Relaxed crystal structures

UZr4N5 (I4/m), relaxed in PBE:
{"group": "I4/m", "cell": {"a": 7.326, "c": 4.684}, "sites": [["U", "2a", 0, 0, 0], ["Zr", "8h", 0.4064, 0.1991, 0], ["N", "2b", 0, 0, 0.5], ["N", "8h", 0.0999, 0.2975, 0]]}

Pa3UN6 (P3m1), relaxed in PBE:
{"group": "P3m1", "cell": {"a": 3.737, "c": 11.84}, "sites": [["U", "1b", "1/3", "2/3", 0.125], ["Pa", "1c", "2/3", "1/3", 0.3756], ["Pa", "1b", "1/3", "2/3", 0.6255], ["Pa", "1c", "2/3", "1/3", 0.8834], ["N", "1a", 0, 0, -0.0055], ["N", "1a", 0, 0, 0.5015], ["N", "1b", "1/3", "2/3", 0.3217], ["N", "1c", "2/3", "1/3", 0.1791], ["N", "1b", "1/3", "2/3", 0.8197], ["N", "1c", "2/3", "1/3", 0.6798]]}

Pa3UN6 (P2/m), relaxed in PBE:
{"group": "P2/m", "cell": {"a": 7.596, "b": 3.701, "c": 5.522, "beta": 90.75}, "sites": [["U", "1a", 0, 0, 0], ["Pa", "1d", 0.5, 0, 0], ["Pa", "2n", 0.2489, 0.5, 0.4704], ["N", "2m", 0.2459, 0, 0.2231], ["N", "2n", 0.9642, 0.5, 0.2449], ["N", "2n", 0.5289, 0.5, 0.2506]]}

Pa5U2N12 (P-1), relaxed in PBE:
{"group": "P-1", "cell": {"a": 6.585, "b": 6.62, "c": 6.648, "alpha": 99.82, "beta": 100.23, "gamma": 99.44}, "sites": [["Pa", "1a", 0, 0, 0], ["U", "2i", 0.1349, 0.2984, 0.5981], ["Pa", "2i", 0.6002, 0.1368, 0.2957], ["Pa", "2i", 0.2962, 0.5976, 0.1354], ["N", "2i", 0.3215, 0.925, 0.0623], ["N", "2i", 0.0647, 0.3195, 0.9192], ["N", "2i", 0.9357, 0.0732, 0.3267], ["N", "2i", 0.4038, 0.5601, 0.8189], ["N", "2i", 0.8309, 0.4111, 0.566], ["N", "2i", 0.5741, 0.8218, 0.4121]]}

Pa3UN6 (R3), relaxed in PBE:
{"group": "R3", "cell": {"a": 6.017, "c": 14.732}, "sites": [["U", "3a", 0, 0, 0.357], ["Pa", "3a", 0, 0, 0.1342], ["Pa", "3a", 0, 0, 0.6344], ["Pa", "3a", 0, 0, 0.855], ["N", "9b", 0.2859, 0.0015, 0.2442], ["N", "9b", 0.7145, 0.002, 0.7449]]}

UTaN3 (Pnma), relaxed in PBE:
{"group": "Pnma", "cell": {"a": 5.759, "b": 7.751, "c": 5.486}, "sites": [["U", "4c", 0.0805, 0.25, 0.9829], ["Ta", "4b", 0, 0, 0.5], ["N", "4c", 0.4485, 0.25, 0.1369], ["N", "8d", 0.3123, 0.0661, 0.6815]]}
